Relaxed surfaces of W13Zr2Bi2K2 (P4/nmm)

Miller indices refer to the conventional cell with roughly a = 4.5 Å, c = 44.0 Å. A slab's termination, or an adsorbate's site, needn't be the most stable one. Unless it was free, the lattice is the bulk crystal's, which may come from another functional.

A (115) slab (16 Bi, 16 K, 104 W and 16 Zr atoms), relaxed in r2SCAN+rVV10 with the first 60 atoms held:
152
Lattice="6.3598 0 0 3.1799 47.0575 0 0 0 27.5315" pbc="T T F"
W 4.77 37.929 11.646
W 7.95 37.929 11.646
W 3.18 42.889 11.737
W 6.36 42.888 11.737
W 1.59 0.811 11.835
W 4.77 0.811 11.835
W 3.18 5.815 11.943
W 6.36 5.815 11.942
K 6.36 15.025 11.87
Bi 4.77 29.956 12.162
Bi 7.95 29.956 12.162
Bi 1.59 11.73 12.377
Bi 4.77 11.73 12.377
W 3.18 35.87 12.596
W 6.36 35.871 12.596
K 6.36 26.66 12.668
W 4.77 40.875 12.703
W 7.95 40.875 12.703
W 3.18 45.854 12.802
W 6.36 45.854 12.802
W 1.59 3.756 12.893
W 4.77 3.756 12.893
Zr 3.18 8.984 13.08
Zr 6.36 8.979 13.078
K 3.18 18.569 13.142
W 4.77 33.924 13.587
W 7.95 33.924 13.587
W 3.18 38.842 13.663
W 6.36 38.842 13.663
W 4.77 43.834 13.766
W 7.95 43.834 13.766
W 3.18 1.769 13.869
W 6.36 1.769 13.869
W 1.59 6.687 13.945
W 4.77 6.687 13.945
K 6.36 22.043 14.389
Zr 3.18 31.632 14.453
Zr 6.36 31.627 14.452
W 4.77 36.855 14.639
W 7.95 36.855 14.639
W 3.18 41.814 14.73
W 6.36 41.814 14.73
W 4.77 46.794 14.828
W 7.95 46.794 14.828
W 3.18 4.741 14.935
W 6.36 4.741 14.936
K 3.18 13.951 14.863
Bi 4.77 28.881 15.155
Bi 7.95 28.881 15.155
Bi 1.59 10.656 15.369
Bi 4.77 10.656 15.369
W 3.18 34.796 15.589
W 6.36 34.796 15.589
K 3.18 25.586 15.661
W 4.77 39.8 15.696
W 7.95 39.8 15.696
W 3.18 44.78 15.795
W 6.36 44.78 15.795
W 1.59 2.682 15.885
W 4.77 2.682 15.885
Bi 3.184 9.724 5.877
Bi 6.354 10.763 6.945
K 3.168 12.603 7.932
W 7.95 45.904 8.049
W 3.166 3.773 8.094
W 6.373 3.762 8.087
W 1.647 8.67 8.057
W 4.713 8.665 8.059
Zr 3.182 34.787 8.183
Zr 6.356 34.784 8.188
K 6.361 24.717 8.333
Bi 4.775 32.24 8.706
Bi 7.943 32.244 8.709
W 7.955 39.026 8.824
W 4.765 39.05 8.835
W 1.593 1.875 8.892
W 4.769 1.885 8.871
W 6.359 6.832 8.938
W 3.176 43.979 8.891
W 6.364 43.979 8.89
W 3.18 6.817 8.969
K 3.172 29.034 9.087
W 3.177 37.099 9.671
W 6.362 37.105 9.667
W 4.771 41.961 9.728
W 7.95 42.016 9.704
W 6.378 46.899 9.799
W 9.522 46.9 9.799
W 1.587 4.787 9.897
W 4.774 4.791 9.889
K 6.36 19.984 10.027
Zr 3.181 9.863 10.146
Zr 6.362 9.995 10.079
W 4.77 35.029 10.506
W 7.949 35.032 10.498
W 3.178 39.984 10.669
W 6.362 39.984 10.668
W 4.77 44.916 10.79
W 7.949 44.896 10.822
W 3.178 2.815 10.91
W 6.361 2.814 10.908
W 1.583 7.719 10.943
W 4.777 7.72 10.941
K 3.18 23.278 11.313
Zr 3.18 32.728 11.447
Zr 6.358 32.737 11.44
Zr 3.182 7.874 16.091
Zr 6.36 7.883 16.085
K 6.359 17.333 16.218
W 4.762 32.891 16.591
W 7.956 32.892 16.589
W 3.178 37.797 16.623
W 6.362 37.796 16.621
W 4.77 42.773 16.709
W 7.95 42.752 16.742
W 3.178 0.627 16.864
W 6.362 0.627 16.862
W 1.591 5.579 17.033
W 4.77 5.583 17.026
Zr 6.359 30.748 17.386
K 3.18 20.627 17.504
Zr 3.178 30.616 17.453
W 4.766 35.82 17.643
W 7.953 35.824 17.635
W 3.197 40.769 17.732
W 6.342 40.77 17.733
W 4.77 45.652 17.827
W 7.949 45.708 17.804
W 3.177 3.507 17.864
W 6.362 3.512 17.861
K 6.368 11.577 18.444
W 3.181 33.779 18.593
W 6.36 33.794 18.563
W 7.947 38.736 18.639
W 3.183 43.689 18.641
W 6.356 43.69 18.641
W 1.585 1.585 18.708
W 4.775 1.561 18.696
W 4.771 38.726 18.661
Bi 1.597 8.367 18.823
Bi 4.765 8.371 18.825
K 3.179 15.895 19.198
Zr 3.184 5.827 19.344
Zr 6.358 5.824 19.348
W 3.166 36.85 19.444
W 6.374 36.838 19.438
W 4.827 31.946 19.473
W 7.892 31.941 19.475
W 4.77 41.765 19.483
K 6.371 28.008 19.599
Bi 3.186 29.848 20.586
Bi 6.356 30.888 21.654

A (116) slab (16 Bi, 16 K, 104 W and 16 Zr atoms), relaxed in r2SCAN+rVV10 with the first 54 atoms held:
152
Lattice="6.3598 0 0 0 48.2248 0 0 0 27.3879" pbc="T T F"
W 1.59 2.332 11.567
W 4.77 2.332 11.567
W 0 38.6 11.61
W 3.18 38.6 11.61
W 0 31.542 12.032
W 3.18 31.543 12.032
W 1.59 43.564 12.018
W 4.77 43.564 12.018
W 0 0.327 12.435
W 3.18 0.328 12.435
W 1.59 36.53 12.45
W 4.77 36.53 12.45
K 0 9.524 12.934
W 1.59 29.538 12.9
W 4.77 29.538 12.9
W 0 41.495 12.857
W 3.18 41.494 12.857
K 3.18 17.63 12.964
Bi 1.59 6.204 13.235
Bi 4.77 6.204 13.235
W 0 34.442 13.281
W 3.18 34.442 13.281
W 1.59 46.438 13.256
W 4.77 46.438 13.256
Zr 0 27.197 13.623
Zr 3.18 27.192 13.621
W 1.59 39.418 13.694
W 4.77 39.418 13.694
Zr 0 3.415 13.765
Zr 3.18 3.42 13.767
W 1.59 32.398 14.132
W 4.77 32.398 14.132
W 0 44.395 14.107
W 3.18 44.395 14.106
Bi 1.59 24.408 14.153
Bi 4.77 24.408 14.153
K 3.18 12.982 14.424
W 1.59 1.074 14.488
W 4.77 1.074 14.488
K 0 21.088 14.453
W 0 37.342 14.531
W 3.18 37.342 14.531
W 1.59 42.306 14.938
W 4.77 42.306 14.938
W 0 30.285 14.953
W 3.18 30.284 14.953
W 1.59 35.272 15.37
W 4.77 35.272 15.37
W 0 47.295 15.356
W 3.18 47.294 15.356
W 1.59 28.28 15.821
W 4.77 28.28 15.821
W 0 40.236 15.778
W 3.18 40.236 15.778
Zr 3.179 30.817 7.534
Zr 6.351 30.822 7.533
Bi 4.76 28.248 7.862
Bi 1.595 28.252 7.855
K 6.358 25.12 8.04
W 1.59 41.842 8.117
W 1.588 34.931 8.483
W 4.774 34.949 8.494
W 3.195 46.75 8.473
W 6.345 46.75 8.474
K 3.179 15.567 8.608
W 1.59 3.282 8.711
W 4.77 3.282 8.708
W 0.003 39.867 8.837
W 3.176 39.868 8.837
W 1.59 44.818 9.126
W 4.77 44.808 9.147
W 0.004 32.976 9.218
W 3.177 32.978 9.216
W 0.001 1.53 9.509
W 3.179 1.53 9.51
W 4.769 37.805 9.55
W 1.59 37.86 9.529
K 3.163 10.395 9.763
K 6.357 18.938 9.948
W 1.589 30.876 9.879
W 4.769 30.872 9.888
W 0.016 42.725 9.926
W 3.163 42.725 9.926
Bi 1.581 7.193 10.122
Bi 4.777 7.21 10.166
W 4.77 47.649 10.341
W 1.59 47.652 10.335
W 0.002 35.776 10.377
W 3.178 35.775 10.376
Zr 3.182 4.553 10.636
Zr 6.357 4.556 10.633
Zr 3.18 28.557 10.636
Zr 6.358 28.552 10.645
W 1.59 40.662 10.822
W 4.77 40.685 10.791
Bi 4.768 25.84 11.125
Bi 1.596 25.852 11.111
W 3.181 45.62 11.221
W 6.358 45.619 11.221
W 1.59 33.668 11.27
W 4.77 33.672 11.26
K 3.171 22.556 11.361
K 6.359 14.17 11.481
K 0.001 16.442 15.907
K 3.189 8.056 16.027
W 1.59 45.165 16.128
W 4.77 45.169 16.118
W 0.002 33.217 16.167
W 3.178 33.217 16.167
Bi 1.592 4.772 16.262
Bi 4.764 4.76 16.277
W 1.59 38.152 16.597
W 4.77 38.175 16.566
Zr 0.002 2.06 16.743
Zr 3.179 2.055 16.752
Zr 0.002 26.056 16.755
Zr 3.178 26.059 16.752
W 1.59 31.188 17.047
W 3.182 43.061 17.012
W 6.357 43.061 17.011
W 4.77 31.185 17.053
Bi 1.583 23.402 17.222
Bi 4.778 23.419 17.266
K 0.002 11.674 17.44
W 3.196 36.112 17.462
W 6.343 36.112 17.462
W 1.591 47.965 17.5
W 4.771 47.961 17.509
K 3.196 20.217 17.625
W 1.59 41.032 17.838
W 3.181 29.082 17.878
W 6.358 29.082 17.879
W 4.77 40.977 17.859
W 1.59 34.029 18.24
W 3.182 45.859 18.172
W 6.356 45.861 18.17
W 4.77 34.019 18.262
W 3.183 38.969 18.551
W 6.356 38.97 18.551
W 1.59 27.33 18.68
W 4.77 27.329 18.677
K 3.181 15.045 18.78
W 0.015 32.087 18.914
W 3.165 32.087 18.915
W 1.586 43.888 18.894
W 4.772 43.905 18.905
K 0.002 5.492 19.348
W 4.77 36.995 19.271
Bi 1.6 2.364 19.526
Bi 4.765 2.359 19.533
Zr 0.008 48.015 19.855
Zr 3.18 48.019 19.854
